Relaxed structures: 6H SiC(0001)A on Fd-3m ZnGa2O4(111)

8 cells of SiC(0001)A on 2 of ZnGa2O4(111), with [11-20] along [1-10]; the film is strained by −4.3% and −4.3% in the plane and +0.9% along its normal. The learned potential PET-MAD placed the film on the substrate, for up to three pairs of terminations. DFT then relaxed up to 6 Å on each side of the interface, with the rest of the substrate held and the rest of the film rigid, and the same atoms of each slab alone.

The interface (72 C, 32 Ga, 64 O, 72 Si and 16 Zn atoms), relaxed in r2SCAN+rVV10:
256
Lattice="-2.9424 5.0964 0 -8.8272 -5.0964 0 0 0 56" pbc="T T F"
Ga -5.886 3.393 7.229
Zn -5.973 -3.449 7.929
Zn -2.861 1.744 7.963
O -2.982 -0.127 8.073
O -7.248 2.604 8.09
O -4.54 2.577 8.081
O -7.443 -2.467 8.248
O -8.798 -0.116 8.249
O -10.18 -2.481 8.291
O -5.845 0.022 8.397
O -0.044 -0.025 8.381
Ga -8.789 -3.37 9.24
Ga -7.383 -0.867 9.221
Ga -10.254 -0.83 9.238
Ga -4.491 -0.826 9.425
Ga -5.906 1.618 9.425
Ga -4.317 4.302 9.454
O -2.935 -1.694 10.272
O -8.808 -1.688 10.378
O -7.503 -4.332 10.517
O -4.504 0.796 10.532
O -5.855 -1.556 10.554
O -7.217 0.804 10.556
O -1.366 0.766 10.557
O -2.961 3.531 10.558
Zn -5.932 -3.425 11.184
Zn -2.898 1.725 11.219
Ga -8.792 -5.076 11.76
Ga -5.921 -0.02 11.786
Zn -8.835 -1.703 12.307
Zn -2.934 -1.694 12.365
O -8.827 -3.553 13.036
O -10.433 -0.772 13.036
O -7.222 -0.772 13.036
O -4.548 -0.772 13.036
O -1.337 -0.772 13.036
O -5.885 1.544 13.036
O -5.885 -3.398 13.145
O -2.942 1.699 13.145
Ga -7.356 -4.247 14.182
Ga -5.885 -1.699 14.182
Ga -7.356 0.849 14.182
Ga -4.414 0.849 14.182
Ga -1.471 0.849 14.182
Ga -2.942 3.398 14.182
O -5.885 0 15.219
O 0 0 15.219
O -7.222 -2.626 15.329
O -4.548 -2.626 15.329
O -8.827 0.155 15.329
O -2.942 0.155 15.329
O -4.279 2.471 15.329
O -1.606 2.471 15.329
Zn -8.827 -1.699 15.984
Zn -2.942 -1.699 15.984
Ga -5.885 -3.398 16.585
Ga -2.942 1.699 16.585
Zn -5.885 0 17.185
Zn 0 0 17.185
O -7.222 -4.169 17.841
O -5.885 -1.854 17.841
O -7.49 0.927 17.841
O -4.279 0.927 17.841
O -1.605 0.927 17.841
O -2.942 3.243 17.841
O -8.827 -1.699 17.95
O -2.942 -1.699 17.95
Ga -7.356 -2.548 18.987
Ga -4.414 -2.548 18.987
Ga -8.827 0 18.987
Ga -2.942 0 18.987
Ga -4.414 2.548 18.987
Ga -1.471 2.548 18.987
O -5.885 -3.398 20.024
O -2.942 1.699 20.024
O -8.827 -3.243 20.133
O -10.164 -0.927 20.133
O -7.49 -0.927 20.133
O -4.279 -0.927 20.133
O -1.605 -0.927 20.133
O -5.885 1.854 20.133
Zn -5.873 0.016 20.77
Zn -0.011 0.001 20.753
Ga -8.825 -1.722 21.361
Ga -5.883 3.394 21.379
Zn -5.877 -3.356 21.871
Zn -2.95 1.706 22.018
O -10.115 -2.457 22.594
O -4.599 2.613 22.605
O -8.829 -5.01 22.721
O -7.488 -2.475 22.681
O -2.94 -0.182 22.675
O -7.235 2.593 22.718
O -8.834 -0.096 22.758
O -5.883 0.03 22.765
Ga -8.945 -3.429 23.829
Ga -10.401 -0.9 23.763
Ga -7.322 -0.855 23.775
Ga -4.387 -0.797 23.82
Ga -5.777 1.681 23.823
Ga -4.381 4.25 23.805
Zn -8.828 1.631 24.326
O -2.968 3.357 24.581
O -5.877 -1.633 24.748
O -8.825 -1.732 24.901
O -4.501 0.77 24.94
O -1.407 0.766 24.924
O -5.896 3.352 24.916
O -10.409 0.766 24.951
O -7.254 0.756 24.968
Zn -2.948 3.319 26.499
Si -1.463 0.787 26.639
Si -8.856 -1.78 26.674
Ga -5.886 -1.729 26.691
Si -10.366 0.762 26.717
Si -7.317 0.786 26.729
Si -4.424 0.824 26.654
Si -5.86 3.328 26.688
C -8.831 -0.057 27.233
C -2.955 -0.055 27.228
C -7.414 -2.64 27.262
C -5.866 0.013 27.336
C -0.03 -0.016 27.326
C -1.419 2.446 27.282
C -7.303 2.463 27.273
C -4.468 2.461 27.29
Si -7.37 -2.611 29.149
Si -4.412 2.492 29.13
Si -1.479 2.485 29.13
Si -8.834 -0.06 29.171
Si -2.945 -0.052 29.154
Si -5.878 -0.046 29.18
Si -7.349 2.492 29.156
Si -2.957 5.032 29.153
C -8.835 -1.757 29.815
C -5.89 -1.76 29.806
C -10.304 0.79 29.819
C -7.363 0.793 29.824
C -4.408 0.798 29.829
C -1.479 0.793 29.825
C -5.883 3.345 29.816
C -2.944 3.335 29.817
Si -8.833 -1.756 31.693
Si -5.888 -1.758 31.691
Si -10.302 0.791 31.695
Si -7.362 0.793 31.699
Si -4.413 0.794 31.697
Si -1.479 0.792 31.693
Si -5.887 3.342 31.692
Si -2.947 3.338 31.688
C -8.831 -3.455 32.355
C -10.302 -0.907 32.355
C -7.36 -0.907 32.355
C -4.418 -0.907 32.355
C -8.831 1.641 32.355
C -5.889 1.641 32.355
C -2.946 1.641 32.355
C -4.418 4.19 32.355
Si -8.83 -3.456 34.223
Si -10.301 -0.907 34.223
Si -7.359 -0.907 34.223
Si -4.416 -0.907 34.223
Si -8.83 1.641 34.223
Si -5.888 1.641 34.223
Si -2.945 1.641 34.223
Si -4.416 4.189 34.223
C -7.359 -2.606 34.891
C -8.83 -0.058 34.891
C -5.888 -0.058 34.891
C -2.946 -0.058 34.891
C -7.359 2.49 34.891
C -4.417 2.49 34.891
C -1.474 2.49 34.891
C -2.946 5.038 34.891
Si -7.358 -2.608 36.765
Si -8.829 -0.059 36.765
Si -5.886 -0.059 36.765
Si -2.944 -0.059 36.765
Si -7.358 2.489 36.765
Si -4.415 2.489 36.765
Si -1.473 2.489 36.765
Si -2.944 5.037 36.765
C -8.829 -3.457 37.435
C -10.3 -0.908 37.435
C -7.357 -0.908 37.435
C -4.415 -0.908 37.435
C -8.829 1.64 37.435
C -5.886 1.64 37.435
C -2.944 1.64 37.435
C -4.415 4.188 37.435
Si -8.829 -3.457 39.303
Si -10.3 -0.908 39.303
Si -7.358 -0.908 39.303
Si -4.415 -0.908 39.303
Si -8.829 1.64 39.303
Si -5.886 1.64 39.303
Si -2.944 1.64 39.303
Si -4.415 4.188 39.303
C -8.828 -1.757 39.968
C -5.886 -1.757 39.968
C -10.3 0.791 39.968
C -7.357 0.791 39.968
C -4.415 0.791 39.968
C -1.472 0.791 39.968
C -5.886 3.339 39.968
C -2.943 3.339 39.968
Si -8.829 -1.757 41.837
Si -5.887 -1.757 41.837
Si -10.301 0.792 41.837
Si -7.358 0.792 41.837
Si -4.416 0.792 41.837
Si -1.473 0.792 41.837
Si -5.887 3.34 41.837
Si -2.945 3.34 41.837
C -7.358 -2.606 42.503
C -8.829 -0.057 42.503
C -5.887 -0.057 42.503
C -2.944 -0.057 42.503
C -7.358 2.491 42.503
C -4.415 2.491 42.503
C -1.473 2.491 42.503
C -2.944 5.039 42.503
Si -7.399 -2.631 44.377
Si -8.828 -0.058 44.43
Si -2.943 -0.058 44.43
Si -5.886 -0.011 44.377
Si -7.316 2.466 44.378
Si -4.457 2.465 44.377
Si -1.432 2.466 44.378
Si -2.944 5.085 44.377
C -5.887 -1.757 44.847
C -2.944 3.339 44.847
C -8.829 -1.752 45.104
C -10.296 0.788 45.103
C -7.361 0.789 45.104
C -4.411 0.788 45.103
C -1.476 0.789 45.104
C -5.887 3.344 45.104
Si -5.889 -1.759 46.607
Si -2.947 3.338 46.607
Si -8.828 -1.785 47.118
Si -10.323 0.804 47.115
Si -7.333 0.807 47.118
Si -4.438 0.804 47.115
Si -1.448 0.807 47.118
Si -5.886 3.311 47.118
C -8.826 -3.456 47.609
C -5.886 -3.334 47.592
C -10.405 -0.969 47.59
C -7.253 -0.966 47.592
C -4.52 -0.969 47.59
C -5.884 1.64 47.609
C -2.944 1.762 47.592
C -4.311 4.13 47.592
Si -5.883 -1.755 48.783
Si -2.941 3.341 48.783

The strained slab of 6H SiC(0001)A alone (72 C and 72 Si atoms), relaxed in r2SCAN+rVV10:
144
Lattice="-2.9424 5.0964 0 -8.8272 -5.0964 0 0 0 35.84" pbc="T T F"
Si -7.409 -4.275 7.049
Si -8.832 -1.81 7.048
Si -7.314 0.821 7.049
Si -4.466 0.821 7.049
Si -1.429 0.821 7.049
Si -5.89 3.287 7.048
C -7.304 -2.571 7.302
C -4.474 -2.572 7.303
C -5.89 -0.12 7.303
C -4.362 2.525 7.302
C -1.532 2.524 7.303
C -2.948 4.977 7.303
C -8.833 -0.056 7.354
C -2.948 -0.056 7.354
Si -7.325 -2.583 9.174
Si -5.89 -0.098 9.175
Si -7.398 2.513 9.175
Si -4.382 2.513 9.174
Si -1.513 2.514 9.174
Si -2.948 4.998 9.175
Si -8.832 -0.056 9.296
Si -2.947 -0.056 9.296
C -8.833 -1.769 9.862
C -5.89 -1.755 9.917
C -10.316 0.8 9.862
C -7.35 0.8 9.862
C -4.431 0.8 9.862
C -1.464 0.8 9.862
C -5.89 3.328 9.862
C -2.948 3.342 9.917
Si -8.833 -1.758 11.757
Si -5.89 -1.755 11.764
Si -10.306 0.795 11.757
Si -7.359 0.795 11.757
Si -4.422 0.795 11.757
Si -1.474 0.795 11.757
Si -5.89 3.339 11.757
Si -2.948 3.342 11.764
C -8.833 -3.453 12.417
C -10.304 -0.905 12.417
C -7.361 -0.905 12.417
C -4.419 -0.905 12.417
C -8.833 1.643 12.417
C -5.89 1.643 12.417
C -2.948 1.643 12.417
C -4.419 4.191 12.417
Si -8.831 -3.454 14.284
Si -10.303 -0.906 14.284
Si -7.36 -0.906 14.284
Si -4.418 -0.906 14.284
Si -8.831 1.642 14.284
Si -5.889 1.642 14.284
Si -2.946 1.642 14.284
Si -4.418 4.191 14.284
C -7.361 -2.605 14.952
C -8.832 -0.056 14.952
C -5.889 -0.056 14.952
C -2.947 -0.056 14.952
C -7.361 2.492 14.952
C -4.418 2.492 14.952
C -1.476 2.492 14.952
C -2.947 5.04 14.952
Si -7.359 -2.606 16.826
Si -8.83 -0.058 16.826
Si -5.888 -0.058 16.826
Si -2.945 -0.058 16.826
Si -7.359 2.49 16.826
Si -4.417 2.49 16.826
Si -1.474 2.49 16.826
Si -2.945 5.039 16.826
C -8.83 -3.455 17.496
C -10.301 -0.907 17.496
C -7.359 -0.907 17.496
C -4.416 -0.907 17.496
C -8.83 1.641 17.496
C -5.888 1.641 17.496
C -2.945 1.641 17.496
C -4.416 4.19 17.496
Si -8.83 -3.455 19.365
Si -10.301 -0.907 19.365
Si -7.359 -0.907 19.365
Si -4.417 -0.907 19.365
Si -8.83 1.641 19.365
Si -5.888 1.641 19.365
Si -2.945 1.641 19.365
Si -4.417 4.19 19.365
C -8.83 -1.756 20.03
C -5.887 -1.756 20.03
C -10.301 0.792 20.03
C -7.359 0.792 20.03
C -4.416 0.793 20.03
C -1.474 0.793 20.03
C -5.887 3.341 20.03
C -2.945 3.341 20.03
Si -8.831 -1.755 21.898
Si -5.888 -1.755 21.898
Si -10.302 0.793 21.898
Si -7.36 0.793 21.898
Si -4.417 0.793 21.898
Si -1.475 0.793 21.898
Si -5.888 3.341 21.898
Si -2.946 3.341 21.898
C -7.359 -2.604 22.565
C -8.83 -0.056 22.565
C -5.888 -0.056 22.565
C -2.946 -0.056 22.565
C -7.359 2.492 22.565
C -4.417 2.492 22.565
C -1.474 2.492 22.565
C -2.946 5.041 22.565
Si -7.4 -2.629 24.438
Si -5.887 -0.01 24.439
Si -7.318 2.468 24.439
Si -4.458 2.467 24.438
Si -1.433 2.468 24.439
Si -2.945 5.087 24.439
Si -8.829 -0.057 24.492
Si -2.945 -0.057 24.492
C -5.888 -1.756 24.908
C -2.946 3.341 24.908
C -8.831 -1.751 25.165
C -10.297 0.789 25.165
C -7.362 0.791 25.165
C -4.413 0.79 25.165
C -1.478 0.791 25.165
C -5.888 3.346 25.165
Si -5.89 -1.757 26.668
Si -2.948 3.339 26.668
Si -8.83 -1.784 27.179
Si -10.324 0.806 27.177
Si -7.335 0.808 27.179
Si -4.439 0.806 27.177
Si -1.45 0.808 27.179
Si -5.887 3.313 27.179
C -8.828 -3.455 27.67
C -5.888 -3.333 27.653
C -10.406 -0.967 27.651
C -7.254 -0.965 27.654
C -4.521 -0.967 27.651
C -5.886 1.642 27.67
C -2.945 1.764 27.653
C -4.312 4.132 27.654
Si -5.885 -1.754 28.845
Si -2.942 3.343 28.845
